Relaxed structures from a DFT study of Ge on Al's site at the superlattice intrinsic stacking fault on (111) in Al3Sc (Pm-3m)

They can include metastable forms and reference structures, such as a clean host or a free molecule. Learned potentials proposed many of the starting structures, and made any amorphous part.

A guest at one site (Al89GeSc30), relaxed in r2SCAN:
120
Lattice="8.6692 -5.0052 0 0 10.0104 0 -2.8897 -1.6684 23.5511" pbc="T T T"
Sc 5.782 -3.333 1.211
Al 1.448 -0.83 1.212
Al 4.337 -0.831 1.21
Al 7.226 -0.83 1.21
Al 0.003 1.672 1.211
Sc 2.892 1.672 1.212
Al 5.782 1.671 1.211
Al 1.448 4.175 1.21
Al 4.337 4.176 1.212
Al 7.227 4.175 1.21
Sc 0.003 6.677 1.212
Al 2.893 6.677 1.212
Al 7.228 -4.168 3.574
Sc 2.892 -1.665 3.574
Al 5.781 -1.663 3.575
Al 1.446 0.838 3.573
Al 4.338 0.837 3.576
Al 7.226 0.837 3.573
Sc 0.002 3.341 3.57
Al 2.892 3.344 3.574
Sc 5.782 3.341 3.571
Al 1.449 5.842 3.576
Al 4.336 5.843 3.573
Al 0.002 8.347 3.575
Al 4.333 -2.495 5.942
Al 7.227 -2.497 5.933
Sc 0.003 0.004 5.946
Al 2.892 0.002 5.939
Al 1.447 2.509 5.934
Al 4.339 2.508 5.934
Al 7.226 2.506 5.933
Al 0.002 5.007 5.936
Al 5.781 5.009 5.934
Al 1.45 7.513 5.938
Sc 5.78 0.003 5.951
Sc 2.892 5.012 5.952
Sc 5.788 -3.332 8.295
Al 1.46 -0.835 8.301
Al 4.325 -0.837 8.312
Al 7.233 -0.833 8.292
Al 0.005 1.689 8.28
Sc 2.896 1.679 8.292
Al 5.781 1.678 8.292
Al 1.444 4.177 8.295
Al 4.345 4.175 8.292
Al 7.215 4.169 8.283
Sc 0.002 6.677 8.292
Al 2.895 6.694 8.309
Al 7.292 -4.204 10.632
Al 5.786 -1.58 10.631
Al 1.358 0.814 10.599
Al 4.41 0.794 10.64
Al 7.163 0.798 10.641
Al 2.896 3.419 10.64
Al 1.522 5.803 10.64
Al 4.269 5.8 10.633
Al -0.021 8.438 10.597
Sc 2.866 -1.648 10.729
Sc 0.008 3.34 10.657
Sc 5.787 3.338 10.656
Al 2.919 -3.477 12.98
Sc 5.775 -3.328 12.958
Al -1.392 -0.77 12.979
Al 4.475 -0.779 12.979
Ge 1.295 -0.74 12.993
Al -0.024 1.599 12.98
Sc 2.872 1.617 12.958
Al 5.8 1.591 12.98
Al -1.497 4.234 12.979
Al 1.527 4.203 12.978
Al 4.261 4.196 12.978
Sc 0.041 6.725 12.958
Sc 2.869 -1.653 15.244
Al 4.346 -4.165 15.318
Al 5.783 -1.673 15.321
Al -1.454 0.844 15.32
Al 4.332 0.837 15.315
Sc 0.006 3.338 15.314
Al 2.895 3.33 15.312
Sc 5.785 3.337 15.314
Al -1.431 5.846 15.31
Al 1.445 5.848 15.315
Al -0.018 -1.683 15.36
Al 1.453 0.865 15.357
Al 5.781 -4.998 17.673
Al 1.454 -2.497 17.668
Al 4.333 -2.495 17.659
Sc 0.002 0.006 17.67
Al 2.895 -0.001 17.667
Sc 5.785 0.004 17.661
Al -1.445 2.507 17.674
Al 1.451 2.51 17.68
Al 4.334 2.502 17.671
Al 0.007 5.016 17.67
Sc 2.895 5.008 17.661
Al -1.442 7.509 17.68
Al 2.895 -3.333 20.031
Sc 5.784 -3.332 20.035
Al -1.44 -0.83 20.039
Al 1.45 -0.83 20.033
Al 4.34 -0.83 20.033
Al 0.005 1.672 20.037
Sc 2.896 1.672 20.038
Al 5.784 1.669 20.037
Al -1.442 4.177 20.035
Al 1.452 4.178 20.038
Al 4.338 4.177 20.034
Sc 0.007 6.678 20.038
Al 4.339 -4.166 22.399
Al 0.004 -1.664 22.399
Sc 2.895 -1.664 22.395
Al 5.784 -1.664 22.397
Al -1.441 0.838 22.399
Al 1.45 0.839 22.4
Al 4.339 0.838 22.398
Sc 0.005 3.342 22.398
Al 2.894 3.342 22.399
Sc 5.784 3.341 22.398
Al -1.44 5.844 22.4
Al 1.449 5.844 22.399

A guest at one site (Al89GeSc30), relaxed in r2SCAN:
120
Lattice="8.6692 -5.0052 0 0 10.0104 0 -2.8897 -1.6684 23.5511" pbc="T T T"
Sc 5.78 -3.332 1.211
Al 1.445 -0.829 1.211
Al 4.336 -0.829 1.21
Al 7.225 -0.828 1.211
Al 0.001 1.673 1.211
Sc 2.89 1.673 1.211
Al 5.78 1.673 1.211
Al 1.446 4.177 1.209
Al 4.335 4.176 1.211
Al 7.225 4.176 1.21
Sc 0.001 6.679 1.21
Al 2.891 6.678 1.21
Al 7.228 -4.167 3.573
Sc 2.892 -1.664 3.569
Al 5.782 -1.663 3.573
Al 1.446 0.838 3.571
Al 4.338 0.838 3.573
Al 7.226 0.838 3.571
Sc 0.002 3.341 3.568
Al 2.892 3.343 3.573
Sc 5.781 3.341 3.57
Al 1.449 5.842 3.572
Al 4.336 5.842 3.571
Al 0.002 8.348 3.573
Al 4.338 -2.499 5.933
Al 7.23 -2.498 5.931
Sc 0.005 0.004 5.945
Al 2.894 0.002 5.933
Sc 5.783 0.004 5.944
Al 1.447 2.507 5.932
Al 4.34 2.507 5.931
Al 7.228 2.507 5.933
Al 0.004 5.007 5.932
Sc 2.893 5.008 5.945
Al 5.784 5.007 5.934
Al 1.451 7.512 5.932
Sc 5.787 -3.334 8.294
Al 1.461 -0.834 8.288
Al 4.332 -0.835 8.288
Al 7.238 -0.833 8.285
Al 0.007 1.682 8.287
Sc 2.897 1.673 8.291
Al 5.787 1.682 8.285
Al 1.443 4.169 8.289
Al 4.349 4.169 8.287
Al 7.225 4.171 8.288
Sc 0.01 6.679 8.293
Al 2.897 6.685 8.285
Al 7.307 -4.208 10.63
Al 5.785 -1.586 10.622
Al 1.391 0.8 10.643
Al 4.406 0.798 10.635
Al 7.163 0.798 10.623
Al 2.897 3.411 10.641
Al 1.523 5.795 10.63
Al 4.268 5.796 10.631
Al 0.009 8.432 10.629
Sc 2.897 -1.672 10.651
Sc 0.005 3.341 10.654
Sc 5.791 3.343 10.651
Al 2.896 -3.415 12.987
Sc 5.783 -3.336 12.955
Al -1.37 -0.791 12.985
Al 1.382 -0.787 12.985
Al 4.431 -0.802 12.951
Al 0.009 1.587 12.979
Al 5.807 1.578 12.952
Sc 2.921 1.657 13.01
Al -1.508 4.215 12.983
Al 1.524 4.213 12.978
Al 4.269 4.212 12.985
Sc 0.007 6.679 12.955
Al 4.345 -4.162 15.322
Al 0.001 -1.674 15.324
Al 5.805 -1.708 15.317
Sc 2.917 -1.618 15.32
Al -1.461 0.826 15.323
Al 1.412 0.846 15.332
Ge 4.304 0.855 15.346
Sc 0.001 3.34 15.319
Sc 5.753 3.293 15.32
Al 2.866 3.367 15.335
Al -1.393 5.845 15.315
Al 1.447 5.864 15.323
Sc 5.756 0.02 17.623
Al 5.778 -4.997 17.671
Al 1.442 -2.496 17.672
Al 4.337 -2.492 17.675
Sc -0.005 0.003 17.668
Al 2.866 0.004 17.711
Al -1.447 2.51 17.679
Al 1.445 2.509 17.678
Al 4.325 2.531 17.713
Al -0.003 5.013 17.678
Sc 2.89 5.018 17.669
Al -1.447 7.51 17.674
Al 2.891 -3.326 20.035
Sc 5.781 -3.328 20.039
Al -1.448 -0.83 20.036
Al 1.439 -0.827 20.042
Al 4.339 -0.824 20.037
Al -0.002 1.676 20.036
Sc 2.887 1.677 20.045
Al 5.779 1.67 20.034
Al -1.453 4.183 20.028
Al 1.443 4.18 20.038
Al 4.332 4.184 20.042
Sc 0 6.68 20.039
Al 4.336 -4.163 22.402
Al 0 -1.663 22.4
Sc 2.891 -1.662 22.398
Al 5.78 -1.66 22.397
Al -1.443 0.841 22.398
Al 1.445 0.841 22.402
Al 4.336 0.84 22.399
Sc 0 3.344 22.397
Al 2.89 3.344 22.401
Sc 5.781 3.344 22.399
Al -1.445 5.846 22.398
Al 1.445 5.846 22.399

A guest at one site (Al89GeSc30), relaxed in r2SCAN:
120
Lattice="8.6692 -5.0052 0 0 10.0104 0 -2.8897 -1.6684 23.5511" pbc="T T T"
Sc 5.78 -3.331 1.212
Al 1.444 -0.829 1.21
Al 4.336 -0.827 1.211
Al 7.224 -0.827 1.21
Al 0 1.672 1.212
Sc 2.89 1.674 1.211
Al 5.78 1.675 1.208
Al 1.444 4.177 1.211
Al 4.335 4.177 1.21
Al 7.223 4.176 1.207
Sc -0.001 6.68 1.21
Al 2.89 6.68 1.212
Al 7.227 -4.168 3.573
Sc 2.891 -1.664 3.569
Al 5.78 -1.661 3.574
Al 1.445 0.839 3.572
Al 4.338 0.838 3.573
Al 7.225 0.839 3.571
Sc 0.001 3.341 3.569
Al 2.89 3.343 3.574
Sc 5.781 3.341 3.568
Al 1.447 5.843 3.573
Al 4.335 5.844 3.572
Al 0.001 8.348 3.573
Al 4.336 -2.497 5.934
Al 7.229 -2.497 5.931
Sc 0.003 0.004 5.945
Al 2.893 0.003 5.934
Sc 5.782 0.004 5.945
Al 1.446 2.508 5.933
Al 4.339 2.508 5.931
Al 7.225 2.507 5.933
Al 0.003 5.008 5.933
Sc 2.892 5.01 5.946
Al 5.782 5.008 5.934
Al 1.448 7.513 5.932
Sc 5.786 -3.332 8.293
Al 1.458 -0.834 8.288
Al 4.333 -0.835 8.29
Al 7.237 -0.833 8.286
Al 0.005 1.681 8.287
Sc 2.896 1.673 8.293
Al 5.786 1.681 8.287
Al 1.442 4.172 8.289
Al 4.347 4.172 8.288
Al 7.221 4.171 8.29
Sc 0.006 6.678 8.293
Al 2.895 6.687 8.288
Al 7.3 -4.21 10.631
Al 5.785 -1.583 10.631
Al 1.378 0.797 10.629
Al 4.413 0.795 10.628
Al 7.159 0.796 10.633
Al 2.893 3.423 10.628
Al 1.52 5.801 10.631
Al 4.268 5.802 10.632
Al 0.004 8.428 10.631
Sc 2.896 -1.665 10.655
Sc 0.004 3.341 10.65
Sc 5.785 3.34 10.655
Al 2.893 -3.42 12.984
Sc 5.783 -3.334 12.96
Al -1.368 -0.786 12.982
Al 1.378 -0.791 12.977
Al 4.415 -0.791 12.979
Al 0.006 1.599 12.983
Al 5.788 1.587 12.981
Sc 2.897 1.67 12.953
Al -1.499 4.209 12.99
Al 1.512 4.21 12.981
Al 4.27 4.217 12.977
Sc 0.004 6.678 12.961
Al 4.348 -4.163 15.329
Al 0.003 -1.675 15.331
Sc 2.891 -1.671 15.317
Al 5.786 -1.675 15.324
Al -1.448 0.845 15.327
Al 1.466 0.82 15.289
Al 4.33 0.841 15.324
Al 2.916 3.334 15.292
Sc 5.786 3.342 15.318
Al -1.431 5.845 15.322
Al 1.438 5.843 15.328
Sc 0.026 3.326 15.374
Al 5.782 -5 17.679
Al 1.447 -2.497 17.681
Al 4.33 -2.513 17.678
Al 2.916 -0.029 17.67
Sc 5.783 0.005 17.665
Sc 0.029 0.051 17.667
Al -1.486 2.509 17.689
Ge 1.45 2.506 17.674
Al 4.378 2.504 17.672
Al -0.021 5.047 17.688
Sc 2.867 4.964 17.666
Al -1.433 7.527 17.678
Al 2.891 -3.33 20.03
Sc 5.777 -3.332 20.043
Al -1.445 -0.828 20.032
Al 1.445 -0.823 20.034
Al 4.335 -0.824 20.038
Sc 2.867 1.689 19.996
Al 5.777 1.674 20.037
Al -1.446 4.18 20.038
Al 4.332 4.176 20.034
Sc 0.002 6.685 20.043
Al -0.022 1.668 20.069
Al 1.44 4.201 20.072
Al 4.332 -4.167 22.399
Al 0.002 -1.656 22.397
Sc 2.892 -1.66 22.396
Al 5.778 -1.658 22.399
Al -1.448 0.839 22.404
Al 1.45 0.844 22.398
Al 4.33 0.844 22.389
Sc -0.001 3.345 22.402
Al 2.89 3.34 22.397
Sc 5.78 3.343 22.397
Al -1.447 5.847 22.4
Al 1.446 5.85 22.403

A guest at one site (Al89GeSc30), relaxed in r2SCAN:
120
Lattice="8.6692 -5.0052 0 0 10.0104 0 -2.8897 -1.6684 23.5511" pbc="T T T"
Sc 5.78 -3.331 1.209
Al 1.44 -0.83 1.215
Al 4.338 -0.827 1.207
Al 7.218 -0.825 1.201
Al -0.003 1.675 1.211
Sc 2.887 1.675 1.215
Al 5.78 1.67 1.209
Al 1.442 4.178 1.209
Al 4.334 4.181 1.215
Al 7.221 4.173 1.208
Sc -0.001 6.678 1.21
Al 2.891 6.683 1.208
Al 7.226 -4.166 3.572
Sc 2.89 -1.664 3.569
Al 5.779 -1.661 3.571
Al 1.443 0.839 3.573
Al 4.337 0.838 3.573
Al 7.223 0.839 3.569
Sc -0.001 3.343 3.568
Al 2.889 3.344 3.575
Sc 5.78 3.342 3.57
Al 1.446 5.843 3.572
Al 4.335 5.846 3.573
Al -0.001 8.348 3.575
Al 4.335 -2.497 5.933
Al 7.227 -2.497 5.931
Sc 0.001 0.005 5.946
Al 2.891 0.003 5.934
Sc 5.781 0.005 5.944
Al 1.444 2.509 5.934
Al 4.337 2.508 5.932
Al 7.224 2.509 5.934
Al 0.001 5.008 5.933
Sc 2.891 5.01 5.945
Al 5.781 5.009 5.934
Al 1.447 7.514 5.933
Sc 5.784 -3.331 8.292
Al 1.456 -0.833 8.288
Al 4.33 -0.833 8.29
Al 7.235 -0.833 8.287
Al 0.003 1.682 8.288
Sc 2.894 1.674 8.293
Al 5.783 1.682 8.287
Al 1.44 4.172 8.29
Al 4.345 4.173 8.288
Al 7.22 4.172 8.29
Sc 0.005 6.68 8.292
Al 2.894 6.687 8.288
Al 7.298 -4.209 10.631
Al 5.782 -1.583 10.63
Al 1.377 0.798 10.632
Al 4.409 0.797 10.63
Al 7.157 0.797 10.631
Al 2.893 3.423 10.63
Al 1.519 5.801 10.63
Al 4.269 5.803 10.632
Al 0.002 8.429 10.63
Sc 2.894 -1.664 10.654
Sc 0.004 3.341 10.654
Sc 5.783 3.341 10.654
Al 2.895 -3.417 12.98
Sc 5.785 -3.333 12.962
Al -1.37 -0.79 12.982
Al 1.377 -0.788 12.981
Al 4.411 -0.789 12.978
Al 0.005 1.589 12.983
Al 5.786 1.591 12.98
Sc 2.894 1.672 12.957
Al -1.511 4.216 12.983
Al 1.52 4.214 12.978
Al 4.269 4.216 12.983
Sc 0.004 6.676 12.958
Al 4.348 -4.164 15.321
Al 0.004 -1.67 15.326
Sc 2.894 -1.667 15.315
Al 5.785 -1.674 15.324
Al -1.442 0.838 15.334
Al 1.454 0.839 15.323
Al 4.335 0.842 15.32
Sc 0.001 3.338 15.321
Al 2.892 3.327 15.326
Sc 5.782 3.341 15.322
Al 1.441 5.842 15.32
Al -1.43 5.85 15.324
Al 1.456 -2.52 17.647
Al 2.917 0.01 17.646
Al 5.788 -5 17.678
Al 4.34 -2.498 17.679
Sc 0.028 -0.009 17.709
Sc 5.788 0.007 17.664
Al -1.439 2.504 17.679
Al 1.449 2.503 17.681
Al 4.34 2.506 17.686
Al 0.006 5.009 17.684
Sc 2.895 5.005 17.664
Al -1.437 7.514 17.681
Al 2.918 -3.367 20.03
Sc 5.784 -3.331 20.041
Al -1.481 -0.824 20.046
Ge 1.444 -0.826 20.037
Al 4.38 -0.832 20.031
Sc 2.868 1.627 20.041
Al -0.02 1.705 20.045
Al 5.784 1.672 20.038
Al -1.434 4.192 20.037
Al 1.449 4.177 20.039
Al 4.328 4.163 20.038
Sc 0.031 6.726 20.041
Al 4.335 -4.163 22.4
Al -0.021 -1.666 22.432
Al 5.778 -1.661 22.399
Sc 2.869 -1.649 22.355
Al -1.442 0.84 22.399
Al 4.335 0.837 22.396
Al 1.44 0.862 22.434
Sc 0.003 3.347 22.4
Al 2.891 3.345 22.392
Sc 5.778 3.341 22.401
Al -1.445 5.845 22.394
Al 1.449 5.848 22.396

A guest at one site (Al89GeSc30), relaxed in r2SCAN:
120
Lattice="8.6692 -5.0052 0 0 10.0104 0 -2.8897 -1.6684 23.5511" pbc="T T T"
Sc 5.78 -3.328 1.213
Al 1.443 -0.832 1.208
Al 4.333 -0.829 1.203
Al 7.226 -0.826 1.208
Al -0.001 1.675 1.204
Sc 2.886 1.671 1.214
Al 5.757 1.669 1.243
Al 1.443 4.178 1.21
Al 4.335 4.176 1.211
Al 7.217 4.198 1.242
Sc -0.023 6.692 1.168
Al 2.887 6.679 1.211
Al 7.225 -4.163 3.577
Sc 2.889 -1.664 3.568
Al 5.78 -1.657 3.571
Al 1.44 0.836 3.57
Al 4.332 0.837 3.577
Al 7.227 0.841 3.569
Sc 0 3.342 3.568
Al 2.886 3.346 3.573
Sc 5.776 3.343 3.573
Al 1.44 5.847 3.564
Al 4.33 5.845 3.571
Al -0.001 8.345 3.571
Al 4.333 -2.497 5.932
Al 7.227 -2.494 5.933
Sc 0.001 0.005 5.946
Al 2.889 0.002 5.935
Sc 5.78 0.005 5.945
Al 1.444 2.51 5.933
Al 4.335 2.508 5.934
Al 7.224 2.508 5.933
Al 0 5.009 5.931
Sc 2.889 5.011 5.944
Al 5.78 5.009 5.935
Al 1.446 7.513 5.929
Sc 5.784 -3.33 8.293
Al 1.455 -0.832 8.288
Al 4.33 -0.833 8.291
Al 7.235 -0.832 8.287
Al 0.004 1.683 8.288
Sc 2.894 1.674 8.293
Al 5.783 1.683 8.288
Al 1.44 4.172 8.29
Al 4.344 4.173 8.287
Al 7.219 4.172 8.291
Sc 0.004 6.68 8.291
Al 2.893 6.687 8.287
Al 7.298 -4.208 10.63
Al 5.781 -1.581 10.631
Al 1.377 0.798 10.632
Al 4.408 0.797 10.63
Al 7.157 0.799 10.632
Al 2.891 3.424 10.631
Al 1.518 5.802 10.63
Al 4.266 5.804 10.632
Al 0.002 8.429 10.63
Sc 2.893 -1.664 10.653
Sc 0.003 3.342 10.654
Sc 5.782 3.342 10.653
Al 2.894 -3.415 12.98
Sc 5.782 -3.333 12.958
Al -1.37 -0.788 12.978
Al 1.378 -0.787 12.981
Al 4.409 -0.789 12.979
Al 0.004 1.591 12.982
Al 5.784 1.59 12.98
Sc 2.892 1.673 12.96
Al -1.512 4.217 12.982
Al 1.518 4.216 12.98
Al 4.266 4.217 12.981
Sc 0.003 6.679 12.958
Al 4.345 -4.165 15.319
Al 0.003 -1.672 15.322
Sc 2.891 -1.665 15.318
Al 5.782 -1.674 15.323
Al -1.449 0.842 15.325
Al 1.457 0.843 15.324
Al 4.329 0.842 15.324
Sc 0.003 3.339 15.321
Al 2.893 3.331 15.326
Sc 5.781 3.34 15.317
Al -1.433 5.848 15.32
Al 1.44 5.846 15.325
Al 5.783 -5.004 17.68
Al 1.452 -2.496 17.682
Al 4.342 -2.503 17.674
Sc 0.006 0.006 17.668
Al 2.895 0.01 17.679
Sc 5.788 0.003 17.662
Al -1.439 2.505 17.68
Al 1.457 2.502 17.687
Al 4.335 2.504 17.681
Al 0.008 5.01 17.678
Sc 2.894 5.009 17.668
Al -1.434 7.512 17.673
Al 2.896 -3.336 20.044
Sc 5.785 -3.336 20.04
Al 4.348 -0.851 20.006
Al -1.437 -0.829 20.046
Al 1.45 -0.826 20.041
Al 0.009 1.67 20.038
Al 5.809 1.675 20.005
Al -1.441 4.177 20.038
Al 1.453 4.174 20.04
Al 4.337 4.174 20.041
Sc 0.009 6.681 20.039
Sc 2.919 1.66 20.084
Al 4.338 -4.166 22.4
Al 0.004 -1.663 22.399
Al 5.807 -1.697 22.391
Sc 2.92 -1.617 22.399
Al -1.449 0.825 22.399
Al 1.408 0.843 22.409
Ge 4.34 0.839 22.398
Sc 0.004 3.342 22.399
Sc 5.758 3.296 22.398
Al 2.869 3.376 22.407
Al -1.401 5.841 22.392
Al 1.457 5.858 22.399
